Relaxed point defects in GaO (Pbca)

Each is one defect in a periodic cell, named by the atoms that it adds and removes. Nearby atoms may have rearranged, and its site needn't be the most stable one. Unless it was free, the lattice is the bulk crystal's, which may come from another functional.

One Ga vacancy (Ga31O32, charge -1), loosely relaxed in r2SCAN:
63
Lattice="0 0 -10.0223 0 10.9361 0 8.3606 5.4681 -5.0111" pbc="T T T"
Ga 5.28 5.116 -12.715
Ga 7.267 7.802 -12.742
Ga 7.274 13.324 -12.686
Ga 5.338 10.54 -12.649
O 6.743 6.114 -12.022
O 5.837 8.844 -12.019
O 6.732 11.638 -12.015
O 5.82 14.335 -12.04
O 1.467 3.214 -10.499
O 2.489 6.178 -10.541
O 1.634 8.899 -10.538
O 2.664 11.546 -10.487
Ga 5.265 14.022 -10.253
Ga 7.252 5.821 -10.231
Ga 5.286 8.527 -10.236
Ga 7.301 11.29 -10.235
Ga 2.975 2.433 -9.876
Ga 3.032 7.773 -9.857
Ga 1.162 10.596 -9.847
O 5.867 10.225 -9.555
O 5.878 4.733 -9.507
O 6.695 7.483 -9.516
O 6.681 12.955 -9.518
O 2.594 2.141 -8.023
O 2.62 7.604 -8.004
O 1.634 10.321 -8.023
Ga 5.231 5.105 -7.766
Ga 5.295 10.552 -7.811
Ga 7.246 13.382 -7.781
O 1.348 4.959 -7.695
Ga 7.243 7.83 -7.742
Ga 1.119 3.185 -7.381
Ga 2.925 5.806 -7.421
Ga 3.062 11.378 -7.36
Ga 1.18 8.6 -7.34
O 6.794 11.606 -7.07
O 6.638 6.165 -7.009
O 5.85 8.934 -6.993
O 5.814 14.356 -7.007
O 1.602 3.309 -5.497
O 2.665 6.115 -5.514
O 1.648 8.868 -5.524
O 2.65 11.567 -5.517
Ga 6.883 11.423 -5.288
Ga 7.236 5.841 -5.245
Ga 5.315 8.519 -5.233
Ga 5.272 14.11 -5.216
Ga 1.218 5.063 -4.887
Ga 3.037 2.353 -4.789
Ga 3.064 7.808 -4.821
Ga 1.179 10.575 -4.824
O 5.845 4.788 -4.483
O 6.686 7.479 -4.493
O 6.785 13.048 -4.515
O 5.942 10.183 -4.428
O 1.684 4.747 -3.063
O 2.567 2.026 -3.001
O 2.556 7.525 -3.035
O 1.669 10.261 -3.019
Ga 1.135 3.115 -2.259
Ga 1.171 8.567 -2.309
Ga 3.08 11.297 -2.286
Ga 3.004 5.823 -2.222

One Ga vacancy (Ga31O32, charge -3), loosely relaxed in r2SCAN:
63
Lattice="0 0 -10.0223 0 10.9361 0 8.3606 5.4681 -5.0111" pbc="T T T"
Ga 5.292 5.12 -12.769
Ga 7.256 7.837 -12.767
Ga 5.345 10.577 -12.788
Ga 7.238 13.29 -12.79
O 6.736 6.146 -12.042
O 5.853 8.895 -12.027
O 6.68 11.661 -11.99
O 5.849 14.38 -12.041
O 1.542 3.161 -10.489
O 2.755 6.151 -10.505
O 1.61 8.872 -10.521
O 2.666 11.49 -10.482
Ga 5.32 14.04 -10.259
Ga 7.226 5.855 -10.242
Ga 5.296 8.624 -10.235
Ga 7.277 11.332 -10.224
Ga 3.03 2.365 -9.864
Ga 3.058 7.807 -9.844
Ga 1.141 10.578 -9.841
O 5.84 4.787 -9.522
O 6.707 7.535 -9.535
O 5.852 10.288 -9.518
O 6.769 13.041 -9.545
O 2.584 2.102 -8.017
O 2.602 7.607 -7.998
O 1.576 10.305 -8.012
Ga 5.25 5.109 -7.748
Ga 7.225 7.865 -7.738
Ga 5.319 10.591 -7.717
Ga 7.201 13.297 -7.708
O 1.391 4.943 -7.647
Ga 1.122 3.173 -7.383
Ga 2.946 5.826 -7.39
Ga 1.124 8.568 -7.337
Ga 3.041 11.324 -7.337
O 6.711 11.625 -7.08
O 6.705 6.147 -7.046
O 5.758 8.858 -7.043
O 5.775 14.358 -7.023
O 1.551 3.292 -5.474
O 2.631 6.125 -5.489
O 1.603 8.859 -5.517
O 2.556 11.568 -5.517
Ga 7.229 5.845 -5.255
Ga 5.295 8.613 -5.216
Ga 7.617 11.193 -5.228
Ga 5.305 14.014 -5.208
Ga 1.177 5.06 -4.885
Ga 3.013 2.345 -4.785
Ga 3.047 7.821 -4.801
Ga 1.12 10.557 -4.809
O 5.821 4.799 -4.54
O 6.673 7.496 -4.515
O 5.809 10.259 -4.529
O 6.711 13.023 -4.521
O 1.683 4.754 -3.053
O 2.498 2.009 -3.004
O 2.505 7.527 -3.016
O 1.618 10.247 -3.005
Ga 1.097 8.55 -2.287
Ga 3.066 11.281 -2.302
Ga 1.11 3.144 -2.221
Ga 3.024 5.832 -2.241

One Ga vacancy (Ga31O32, charge -2, atomic moments summing to 0.7 μB), loosely relaxed in r2SCAN:
63
Lattice="0 0 -10.0223 0 10.9361 0 8.3606 5.4681 -5.0111" pbc="T T T"
Ga 5.284 5.109 -12.739
Ga 7.252 7.82 -12.749
Ga 5.339 10.567 -12.744
Ga 7.251 13.304 -12.739
O 6.734 6.129 -12.03
O 5.837 8.882 -12.028
O 6.699 11.648 -11.998
O 5.83 14.349 -12.035
O 1.492 3.207 -10.497
O 2.592 6.166 -10.527
O 1.624 8.892 -10.534
O 2.66 11.532 -10.498
Ga 7.234 5.833 -10.234
Ga 5.29 8.583 -10.235
Ga 7.285 11.306 -10.227
Ga 5.288 14.024 -10.248
Ga 2.992 2.411 -9.877
Ga 3.046 7.793 -9.856
Ga 1.155 10.594 -9.847
O 5.849 4.759 -9.515
O 6.697 7.507 -9.529
O 5.864 10.254 -9.519
O 6.717 12.988 -9.518
O 2.582 2.128 -8.028
O 2.613 7.608 -8.007
O 1.62 10.316 -8.023
Ga 5.233 5.095 -7.752
O 1.361 4.957 -7.667
Ga 7.228 7.838 -7.74
Ga 5.318 10.581 -7.741
Ga 7.221 13.32 -7.729
Ga 1.118 3.181 -7.378
Ga 2.933 5.82 -7.41
Ga 3.062 11.361 -7.352
Ga 1.156 8.59 -7.344
O 6.665 6.146 -7.028
O 5.797 8.887 -7.024
O 6.74 11.619 -7.027
O 5.796 14.349 -7.011
O 1.594 3.307 -5.491
O 2.657 6.13 -5.506
O 1.628 8.865 -5.525
O 2.599 11.573 -5.522
Ga 7.221 5.84 -5.246
Ga 5.306 8.583 -5.226
Ga 7.322 11.29 -5.228
Ga 5.311 14.022 -5.209
Ga 1.207 5.068 -4.894
Ga 3.04 2.349 -4.791
Ga 3.063 7.827 -4.811
Ga 1.149 10.567 -4.824
O 5.842 4.765 -4.503
O 6.664 7.485 -4.498
O 5.876 10.248 -4.505
O 6.754 12.992 -4.515
O 1.679 4.756 -3.062
O 2.535 2.024 -3.005
O 2.537 7.531 -3.025
O 1.642 10.257 -3.018
Ga 1.133 8.562 -2.303
Ga 3.075 11.29 -2.304
Ga 1.122 3.13 -2.248
Ga 3.015 5.828 -2.235

One O vacancy (Ga32O31, charge +2), loosely relaxed in r2SCAN:
63
Lattice="0 0 -10.0223 0 10.9361 0 8.3606 5.4681 -5.0111" pbc="T T T"
Ga 5.316 5.036 -12.783
Ga 7.217 7.755 -12.667
Ga 5.36 10.56 -12.711
Ga 7.249 13.297 -12.684
O 6.686 6.062 -12.019
O 5.846 8.86 -12.01
O 6.81 11.568 -12.036
O 5.772 14.292 -12.048
O 2.642 6.107 -10.566
O 1.56 3.363 -10.55
Ga 1.066 5.152 -10.472
O 1.604 8.84 -10.532
O 2.536 11.603 -10.544
Ga 5.253 14.01 -10.251
Ga 7.142 5.786 -10.213
Ga 5.287 8.569 -10.221
Ga 7.216 11.304 -10.209
Ga 1.126 10.547 -9.851
Ga 2.997 2.369 -9.831
Ga 3.024 7.815 -9.816
O 6.708 13.01 -9.558
O 5.708 4.781 -9.522
O 6.691 7.502 -9.533
O 5.798 10.258 -9.512
O 1.654 10.246 -8.067
O 2.549 2.084 -8.032
O 2.462 7.435 -8.024
Ga 7.217 7.811 -7.756
Ga 7.239 13.306 -7.777
Ga 5.361 5.049 -7.712
Ga 5.32 10.549 -7.712
Ga 3.058 11.289 -7.368
Ga 1.121 8.605 -7.286
Ga 3.281 6.073 -7.092
O 6.716 6.141 -7.009
O 5.846 8.872 -6.997
O 6.695 11.643 -7.038
O 5.818 14.317 -7.028
Ga 1.12 2.444 -6.846
O 2.169 11.918 -5.725
O 1.76 3.571 -5.482
O 1.746 9.024 -5.55
O 2.513 6.262 -5.432
Ga 7.261 5.842 -5.216
Ga 5.386 8.572 -5.186
Ga 7.18 11.35 -5.244
Ga 5.388 14.019 -5.221
Ga 3.128 2.438 -4.778
Ga 1.044 10.598 -4.783
Ga 1.102 5.172 -4.719
Ga 3.085 7.965 -4.74
O 5.821 4.798 -4.554
O 6.8 7.537 -4.47
O 5.852 10.278 -4.497
O 6.799 13.015 -4.489
O 2.592 2.055 -3.03
O 2.566 7.577 -2.985
O 1.662 10.285 -3.035
O 1.529 4.865 -2.833
Ga 1.122 3 -2.354
Ga 3.13 5.881 -2.373
Ga 1.118 8.6 -2.314
Ga 3.093 11.292 -2.29

One O vacancy (Ga32O31, charge -2), loosely relaxed in r2SCAN:
63
Lattice="0 0 -10.0223 0 10.9361 0 8.3606 5.4681 -5.0111" pbc="T T T"
Ga 5.317 10.56 -12.754
Ga 7.212 13.311 -12.757
Ga 5.32 5.157 -12.727
Ga 7.381 7.939 -12.693
O 6.77 6.18 -12.046
O 5.796 8.871 -12.034
O 6.708 11.625 -12.03
O 5.807 14.372 -12.043
O 1.688 3.309 -10.671
O 2.496 6.04 -10.488
O 1.599 8.824 -10.479
O 2.601 11.533 -10.523
Ga 7.244 5.868 -10.248
Ga 5.252 8.552 -10.249
Ga 7.238 11.305 -10.234
Ga 5.31 14.059 -10.242
Ga 3.063 2.327 -9.865
Ga 2.994 7.705 -9.755
Ga 1.142 10.539 -9.803
Ga 1.079 4.87 -9.69
O 5.787 10.257 -9.553
O 6.741 13.02 -9.557
O 5.845 4.796 -9.534
O 6.664 7.519 -9.51
O 2.518 2.103 -8.074
O 2.462 7.356 -7.97
O 1.661 10.212 -8.01
Ga 5.26 10.589 -7.762
Ga 5.286 5.194 -7.736
Ga 7.207 7.866 -7.736
Ga 7.205 13.346 -7.749
Ga 1.324 3.588 -7.495
Ga 1.144 8.52 -7.282
Ga 3.022 11.361 -7.343
Ga 2.927 5.581 -7.17
O 6.648 11.666 -7.086
O 6.784 6.17 -7.006
O 5.784 8.905 -7.019
O 5.821 14.405 -7.027
O 1.653 8.857 -5.487
O 2.594 11.573 -5.521
O 1.479 3.299 -5.435
O 2.665 6.147 -5.321
Ga 7.262 11.332 -5.299
Ga 7.25 5.888 -5.198
Ga 5.341 8.603 -5.191
Ga 5.291 14.087 -5.242
Ga 3.014 2.384 -4.869
Ga 1.167 5.08 -4.84
Ga 1.147 10.567 -4.81
Ga 3.099 7.859 -4.723
O 5.828 4.832 -4.502
O 6.77 7.575 -4.491
O 5.804 10.312 -4.532
O 6.698 13.025 -4.527
O 2.57 2.029 -3.054
O 1.617 4.804 -3.021
O 1.638 10.254 -3
O 2.578 7.561 -2.914
Ga 1.129 3.087 -2.403
Ga 3.022 5.816 -2.261
Ga 1.121 8.563 -2.27
Ga 3.073 11.293 -2.322

One O vacancy (Ga32O31, charge -4), loosely relaxed in r2SCAN:
63
Lattice="0 0 -10.0223 0 10.9361 0 8.3606 5.4681 -5.0111" pbc="T T T"
Ga 5.288 5.124 -12.727
Ga 7.461 7.838 -12.717
Ga 5.348 10.477 -12.712
Ga 7.182 13.279 -12.728
O 6.738 6.101 -12.029
O 5.867 8.811 -12.006
O 6.655 11.629 -11.984
O 5.783 14.346 -12.025
O 1.666 3.383 -10.775
O 2.468 6.113 -10.564
O 1.616 8.847 -10.514
O 2.585 11.551 -10.454
Ga 7.259 5.867 -10.241
Ga 5.286 8.538 -10.233
Ga 7.251 11.285 -10.181
Ga 5.264 14.078 -10.211
Ga 2.962 2.413 -9.835
Ga 1.108 4.913 -9.758
Ga 3.005 7.732 -9.788
Ga 1.124 10.541 -9.786
O 5.865 4.801 -9.512
O 6.671 7.503 -9.48
O 5.734 10.264 -9.549
O 6.691 13.027 -9.532
O 2.405 2.164 -8.051
O 2.455 7.404 -8.01
O 1.635 10.206 -7.997
Ga 5.222 10.604 -7.761
Ga 7.218 13.339 -7.752
Ga 5.401 5.287 -7.693
Ga 7.303 7.913 -7.722
Ga 1.138 3.916 -7.535
Ga 2.958 11.435 -7.365
Ga 3.009 5.573 -7.332
Ga 1.108 8.508 -7.295
O 6.995 6.159 -7.032
O 5.807 8.925 -7.036
O 6.58 11.704 -7.045
O 5.889 14.448 -7.005
O 2.641 6.108 -5.477
O 1.585 8.834 -5.488
O 2.638 11.518 -5.492
Ga 7.262 11.306 -5.298
Ga 5.307 14.072 -5.26
Ga 7.264 5.878 -5.188
Ga 5.317 8.575 -5.233
Ga 1.131 4.885 -5.135
Ga 3.06 2.301 -4.765
Ga 3.061 7.801 -4.829
Ga 1.147 10.572 -4.799
O 1.363 3.015 -4.731
O 5.834 4.803 -4.504
O 6.724 7.542 -4.515
O 5.811 10.271 -4.51
O 6.694 12.999 -4.51
O 1.559 4.965 -3.112
O 2.613 7.618 -2.983
O 1.632 10.29 -2.98
O 2.823 2.018 -2.883
Ga 1.228 3.154 -2.646
Ga 2.976 5.847 -2.341
Ga 1.133 8.569 -2.309
Ga 3.113 11.237 -2.222

One O vacancy (Ga32O31, charge +1, atomic moments summing to 0.6 μB), loosely relaxed in r2SCAN:
63
Lattice="0 0 -10.0223 0 10.9361 0 8.3606 5.4681 -5.0111" pbc="T T T"
Ga 5.258 5.055 -12.735
Ga 7.211 7.753 -12.678
Ga 5.346 10.577 -12.719
Ga 7.261 13.324 -12.692
O 6.633 6.102 -11.983
O 5.905 8.911 -11.984
O 6.751 11.627 -12.013
O 5.809 14.326 -12.016
O 2.537 6.194 -10.585
O 1.653 8.908 -10.594
O 2.514 11.631 -10.578
O 1.657 3.464 -10.509
Ga 7.141 5.796 -10.193
Ga 5.337 8.591 -10.2
Ga 7.22 11.31 -10.211
Ga 5.295 14.009 -10.227
Ga 3.042 2.361 -9.854
Ga 3.06 7.872 -9.875
Ga 1.116 10.572 -9.877
Ga 1.252 5.132 -9.691
O 5.725 4.778 -9.497
O 6.74 7.522 -9.501
O 5.818 10.277 -9.471
O 6.724 12.999 -9.501
O 2.6 2.049 -8.059
O 2.539 7.555 -8.082
O 1.665 10.283 -8.093
Ga 5.254 5.041 -7.698
Ga 7.23 7.798 -7.696
Ga 5.391 10.564 -7.652
Ga 7.251 13.304 -7.713
Ga 2.937 5.827 -7.398
Ga 3.1 11.273 -7.358
Ga 1.153 8.616 -7.341
O 6.637 6.134 -6.987
O 5.85 8.869 -6.979
O 6.816 11.601 -6.963
O 5.801 14.306 -6.999
Ga 1.141 2.439 -6.945
O 2.193 11.893 -5.737
O 1.765 3.549 -5.591
O 2.443 6.235 -5.62
O 1.753 9.015 -5.596
Ga 7.213 5.815 -5.21
Ga 5.357 8.556 -5.185
Ga 5.363 14.001 -5.192
Ga 7.295 11.306 -5.145
Ga 3.064 7.86 -4.854
Ga 3.08 2.442 -4.77
Ga 1.104 5.145 -4.827
Ga 1.053 10.585 -4.83
O 5.799 4.778 -4.503
O 6.776 7.52 -4.467
O 5.859 10.261 -4.492
O 6.795 13.005 -4.482
O 2.519 7.518 -3.081
O 1.661 10.28 -3.08
O 2.518 2.066 -3.029
O 1.605 4.786 -3.04
Ga 1.14 8.592 -2.354
Ga 1.111 3.12 -2.277
Ga 3.017 5.836 -2.345
Ga 3.062 11.312 -2.326

One O vacancy (Ga32O31, charge -1, atomic moments summing to 0.7 μB), loosely relaxed in r2SCAN:
63
Lattice="0 0 -10.0223 0 10.9361 0 8.3606 5.4681 -5.0111" pbc="T T T"
Ga 5.328 5.146 -12.72
Ga 7.337 7.914 -12.721
Ga 5.313 10.564 -12.741
Ga 7.224 13.31 -12.745
O 6.768 6.184 -12.038
O 5.818 8.881 -12.019
O 6.719 11.622 -12.022
O 5.826 14.372 -12.03
O 1.685 3.361 -10.585
O 2.503 6.066 -10.486
O 1.634 8.841 -10.513
O 2.581 11.569 -10.544
Ga 7.248 5.867 -10.238
Ga 5.284 8.561 -10.229
Ga 7.218 11.306 -10.22
Ga 5.323 14.061 -10.235
Ga 3.082 2.332 -9.853
Ga 3.024 7.746 -9.781
Ga 1.148 10.544 -9.825
Ga 1.108 4.957 -9.672
O 5.837 4.807 -9.53
O 6.713 7.538 -9.509
O 5.784 10.266 -9.527
O 6.732 13.009 -9.527
O 2.523 2.103 -8.067
O 2.469 7.389 -8.007
O 1.672 10.22 -8.033
Ga 5.293 5.15 -7.729
Ga 7.21 7.853 -7.713
Ga 5.279 10.588 -7.727
Ga 7.224 13.32 -7.723
Ga 1.261 3.467 -7.476
Ga 2.94 5.629 -7.281
Ga 1.14 8.54 -7.302
Ga 3.025 11.358 -7.334
O 6.754 6.158 -7.002
O 5.784 8.893 -7.014
O 6.703 11.628 -7.04
O 5.824 14.375 -7.016
O 1.56 3.4 -5.527
O 1.651 8.868 -5.51
O 2.562 11.606 -5.524
O 2.568 6.133 -5.449
Ga 7.245 5.858 -5.201
Ga 5.322 8.572 -5.2
Ga 7.246 11.313 -5.237
Ga 5.293 14.069 -5.228
Ga 3.016 2.395 -4.852
Ga 1.123 5.102 -4.798
Ga 3.07 7.82 -4.782
Ga 1.14 10.566 -4.816
O 5.822 4.814 -4.496
O 6.755 7.55 -4.498
O 5.804 10.276 -4.516
O 6.699 13.007 -4.511
O 2.533 2.047 -3.048
O 1.628 4.788 -3.011
O 2.553 7.52 -2.974
O 1.639 10.252 -3.013
Ga 1.121 3.097 -2.326
Ga 3.032 5.814 -2.261
Ga 1.13 8.562 -2.293
Ga 3.063 11.303 -2.334

One O vacancy (Ga32O31, charge -3, atomic moments summing to 0.6 μB), loosely relaxed in r2SCAN:
63
Lattice="0 0 -10.0223 0 10.9361 0 8.3606 5.4681 -5.0111" pbc="T T T"
Ga 5.302 5.153 -12.726
Ga 7.405 7.9 -12.719
Ga 5.333 10.507 -12.726
Ga 7.189 13.305 -12.742
O 6.771 6.153 -12.044
O 5.849 8.838 -12.007
O 6.669 11.639 -12.011
O 5.802 14.378 -12.025
O 1.69 3.369 -10.786
O 2.502 6.106 -10.55
O 1.611 8.844 -10.506
O 2.6 11.533 -10.462
Ga 7.245 5.871 -10.239
Ga 5.272 8.553 -10.229
Ga 7.26 11.283 -10.22
Ga 5.281 14.053 -10.228
Ga 2.997 2.384 -9.879
Ga 1.141 4.904 -9.765
Ga 3.009 7.739 -9.781
Ga 1.127 10.543 -9.797
O 5.845 4.792 -9.525
O 6.644 7.497 -9.483
O 5.765 10.267 -9.547
O 6.715 13.009 -9.542
O 2.438 2.169 -8.076
O 2.454 7.383 -7.999
O 1.646 10.22 -8.004
Ga 5.24 10.604 -7.761
Ga 5.315 5.204 -7.728
Ga 7.267 7.891 -7.721
Ga 7.212 13.325 -7.749
Ga 1.199 3.782 -7.564
Ga 2.985 11.432 -7.369
Ga 2.949 5.595 -7.28
Ga 1.122 8.526 -7.292
O 6.814 6.173 -7.011
O 5.786 8.916 -7.035
O 6.616 11.679 -7.041
O 5.841 14.412 -7.021
O 1.614 8.846 -5.489
O 2.633 11.536 -5.508
O 2.642 6.124 -5.438
Ga 7.272 11.303 -5.279
Ga 7.241 5.881 -5.2
Ga 5.311 8.59 -5.225
Ga 5.302 14.067 -5.247
Ga 1.155 4.914 -5.047
Ga 3.072 2.304 -4.757
Ga 3.075 7.823 -4.796
Ga 1.154 10.576 -4.807
O 1.384 3.044 -4.749
O 5.827 4.808 -4.503
O 6.728 7.556 -4.504
O 5.809 10.281 -4.514
O 6.706 13.008 -4.52
O 1.567 4.956 -3.08
O 2.617 7.618 -2.963
O 1.625 10.285 -2.984
O 2.809 2.009 -2.886
Ga 1.222 3.131 -2.635
Ga 3.003 5.849 -2.327
Ga 1.13 8.566 -2.299
Ga 3.109 11.223 -2.237

One interstitial Ga atom (Ga33O32, charge +1), loosely relaxed in r2SCAN:
65
Lattice="0 0 -10.0223 0 10.9361 0 8.3606 5.4681 -5.0111" pbc="T T T"
Ga 5.26 5.115 -12.716
Ga 7.239 7.838 -12.72
Ga 5.274 10.572 -12.718
Ga 7.213 13.34 -12.697
O 6.689 6.158 -12.029
O 5.834 8.903 -11.987
O 6.667 11.648 -11.972
O 5.803 14.373 -11.99
O 2.231 11.792 -10.658
O 1.718 8.962 -10.575
O 1.58 3.553 -10.542
O 2.553 6.21 -10.516
Ga 7.24 5.764 -10.27
Ga 5.421 8.495 -10.187
Ga 7.373 11.338 -10.236
Ga 5.282 14.043 -10.216
Ga 4.339 11.136 -10.025
Ga 2.919 2.495 -9.831
Ga 1.132 5.217 -9.757
Ga 3.085 7.885 -9.819
Ga 1.045 10.555 -9.79
O 5.835 4.753 -9.501
O 6.755 7.409 -9.483
O 6.623 12.912 -9.457
O 6.183 10.087 -9.342
O 2.54 2.064 -8.032
O 1.689 4.8 -8.002
O 2.564 7.53 -8.042
O 1.704 10.247 -8.042
Ga 5.353 5.104 -7.711
Ga 7.257 7.794 -7.698
Ga 7.224 13.296 -7.69
Ga 5.443 10.511 -7.592
Ga 1.129 3.125 -7.3
Ga 3.119 5.856 -7.326
Ga 1.156 8.557 -7.327
Ga 3.094 11.318 -7.319
O 6.778 6.108 -6.984
O 5.817 8.801 -6.953
O 5.814 14.339 -6.997
O 6.774 11.622 -6.912
O 1.633 3.418 -5.512
O 2.666 6.143 -5.515
O 1.659 8.841 -5.536
O 2.575 11.599 -5.526
Ga 7.172 5.816 -5.165
Ga 5.319 8.565 -5.153
Ga 5.283 14.053 -5.211
Ga 7.242 11.364 -5.106
Ga 1.13 10.536 -4.893
Ga 3.055 2.38 -4.84
Ga 1.235 5.14 -4.834
Ga 3.085 7.845 -4.794
O 5.727 4.814 -4.496
O 6.742 7.534 -4.486
O 5.809 10.284 -4.478
O 6.699 13.049 -4.459
O 1.582 10.262 -3.082
O 2.545 2.134 -3.044
O 1.616 4.844 -3.016
O 2.549 7.55 -3.011
Ga 2.918 11.357 -2.391
Ga 1.11 3.161 -2.316
Ga 3.032 5.864 -2.284
Ga 1.13 8.581 -2.318

One interstitial Ga atom (Ga33O32, charge +3), loosely relaxed in r2SCAN:
65
Lattice="0 0 -10.0223 0 10.9361 0 8.3606 5.4681 -5.0111" pbc="T T T"
Ga 5.314 5.066 -12.707
Ga 5.316 10.612 -12.749
Ga 7.26 13.27 -12.729
Ga 7.101 7.872 -12.556
O 6.749 6.123 -12.041
O 5.69 8.889 -12.013
O 6.76 11.579 -12.03
O 5.831 14.316 -12.039
O 2.573 11.617 -10.554
O 1.473 3.246 -10.474
O 2.596 6.044 -10.499
O 1.597 8.779 -10.539
Ga 7.245 5.838 -10.219
Ga 5.246 8.603 -10.186
Ga 7.23 11.299 -10.223
Ga 5.427 14.074 -10.239
Ga 3.207 2.349 -9.862
Ga 1.113 5.157 -9.789
Ga 3.043 7.749 -9.784
Ga 1.297 10.417 -9.815
O 6.722 7.559 -9.58
Ga 0.565 1.923 -9.503
O 5.803 4.825 -9.533
O 5.775 10.296 -9.529
O 6.748 12.994 -9.518
O 2.126 1.946 -8.248
O 1.647 4.775 -8.013
O 2.522 7.475 -8.002
O 1.631 10.18 -8.012
Ga 7.196 7.863 -7.789
Ga 5.291 5.082 -7.741
Ga 5.307 10.623 -7.737
Ga 7.261 13.302 -7.725
Ga 3.064 5.827 -7.267
Ga 2.996 11.268 -7.302
Ga 1.041 3.243 -7.157
Ga 1.129 8.499 -7.239
O 6.727 6.155 -7.047
O 5.816 8.915 -7.038
O 6.719 11.631 -7.014
O 5.856 14.363 -7.014
O 2.479 11.672 -5.555
O 2.579 6.137 -5.473
O 1.718 8.892 -5.489
O 1.634 3.45 -5.442
Ga 7.117 5.773 -5.298
Ga 5.343 8.629 -5.247
Ga 7.24 11.328 -5.234
Ga 5.337 13.997 -5.238
Ga 3.07 2.376 -4.801
Ga 3.108 7.815 -4.777
Ga 1.122 10.559 -4.797
Ga 1.127 5.173 -4.742
O 5.851 4.763 -4.489
O 6.953 7.597 -4.524
O 5.856 10.269 -4.505
O 6.761 13.005 -4.509
O 2.562 2.095 -3.003
O 2.608 7.533 -2.984
O 1.613 10.281 -2.988
O 1.615 4.824 -2.945
Ga 1.093 3.107 -2.424
Ga 1.149 8.547 -2.36
Ga 3.057 11.313 -2.362
Ga 3.08 5.834 -2.296

One interstitial Ga atom (Ga33O32, charge -1), loosely relaxed in r2SCAN:
65
Lattice="0 0 -10.0223 0 10.9361 0 8.3606 5.4681 -5.0111" pbc="T T T"
Ga 5.297 5.142 -12.666
Ga 7.28 7.869 -12.743
Ga 5.287 10.559 -12.666
Ga 7.243 13.313 -12.706
O 6.756 6.19 -12.011
O 5.868 8.89 -12
O 6.706 11.627 -11.989
O 5.886 14.405 -12.001
O 1.862 11.886 -10.818
O 1.808 3.557 -10.484
O 2.505 6.315 -10.501
O 1.425 8.844 -10.533
Ga 7.374 5.816 -10.253
Ga 5.455 8.222 -10.227
Ga 7.268 11.307 -10.206
Ga 5.286 14.125 -10.217
Ga 3.943 10.669 -9.892
Ga 3.114 2.238 -9.814
Ga 1.176 5.188 -9.798
Ga 3.094 8.08 -9.832
Ga 0.925 10.525 -9.82
O 5.973 4.826 -9.484
O 7.081 7.534 -9.504
O 5.927 10.132 -9.461
O 6.666 12.964 -9.505
O 2.565 2.123 -7.982
O 1.617 4.901 -7.977
O 2.624 7.615 -8.027
O 1.569 10.319 -8.021
Ga 5.34 5.136 -7.745
Ga 7.202 13.318 -7.739
Ga 7.361 7.821 -7.647
Ga 5.382 10.509 -7.635
Ga 3.065 11.329 -7.375
Ga 1.153 3.182 -7.33
Ga 3.092 5.903 -7.346
Ga 1.159 8.569 -7.345
O 6.735 6.161 -6.984
O 6.713 11.642 -6.954
O 5.835 14.39 -6.985
O 5.901 8.85 -6.949
O 1.682 8.832 -5.555
O 1.644 3.423 -5.523
O 2.594 6.139 -5.525
O 2.637 11.59 -5.544
Ga 7.109 5.82 -5.167
Ga 5.316 8.589 -5.174
Ga 7.237 11.344 -5.153
Ga 5.285 14.063 -5.21
Ga 3.066 2.374 -4.856
Ga 1.219 10.526 -4.889
Ga 1.186 5.105 -4.772
Ga 3.08 7.814 -4.797
O 5.645 4.848 -4.487
O 6.727 7.551 -4.49
O 5.787 10.297 -4.463
O 6.699 13.034 -4.47
O 2.607 2.087 -3.066
O 1.685 10.194 -3.101
O 1.676 4.788 -2.98
O 2.542 7.523 -3.014
Ga 1.099 8.549 -2.342
Ga 2.935 11.335 -2.288
Ga 1.231 3.077 -2.177
Ga 3.05 5.866 -2.211

One interstitial Ga atom (Ga33O32, charge -3), loosely relaxed in r2SCAN:
65
Lattice="0 0 -10.0223 0 10.9361 0 8.3606 5.4681 -5.0111" pbc="T T T"
Ga 5.32 10.59 -12.813
Ga 7.245 13.3 -12.762
Ga 5.174 5.036 -12.679
Ga 7.189 7.793 -12.53
O 6.67 6.017 -12.057
O 5.656 8.867 -12.072
O 6.735 11.603 -12.028
O 5.828 14.299 -12.019
O 2.549 3.816 -10.778
O 2.331 6.33 -10.46
O 1.562 9.068 -10.453
O 2.826 11.539 -10.507
Ga 7.192 5.814 -10.256
Ga 5.153 8.635 -10.267
Ga 7.289 11.253 -10.245
Ga 5.447 13.93 -10.199
Ga 0.401 2.504 -9.925
Ga 3.239 2.327 -9.777
Ga 1.119 4.911 -9.771
Ga 2.918 7.962 -9.784
Ga 1.108 10.899 -9.775
O 6.409 7.402 -9.609
O 5.873 4.699 -9.498
O 5.835 10.258 -9.517
O 6.945 12.986 -9.527
O 1.586 10.355 -7.973
O 2.824 2.147 -7.898
O 1.589 4.927 -7.909
O 2.576 7.646 -7.943
Ga 7.238 7.83 -7.921
Ga 5.283 5.112 -7.758
Ga 5.331 10.524 -7.699
Ga 7.26 13.316 -7.679
Ga 1.14 3.084 -7.506
Ga 3.039 5.907 -7.293
Ga 1.113 8.642 -7.291
Ga 3.079 11.304 -7.291
O 6.654 6.173 -7.038
O 5.837 8.846 -7.007
O 6.699 11.636 -7.016
O 5.807 14.362 -6.999
O 1.639 3.389 -5.614
O 2.561 6.141 -5.473
O 1.63 8.867 -5.474
O 2.534 11.553 -5.497
Ga 7.101 5.605 -5.26
Ga 5.358 8.542 -5.204
Ga 7.322 11.377 -5.222
Ga 5.197 14.023 -5.231
Ga 2.965 2.341 -4.836
Ga 1.147 5.019 -4.827
Ga 1.1 10.557 -4.772
Ga 3.043 7.806 -4.702
O 5.503 4.819 -4.515
O 6.767 7.47 -4.458
O 5.888 10.248 -4.545
O 6.612 13.026 -4.487
O 2.457 2.016 -3.057
O 1.539 4.753 -3.011
O 1.645 10.247 -2.99
O 2.5 7.477 -2.931
Ga 3.076 11.328 -2.335
Ga 1.09 3.055 -2.178
Ga 1.136 8.585 -2.194
Ga 2.929 5.664 -2.082
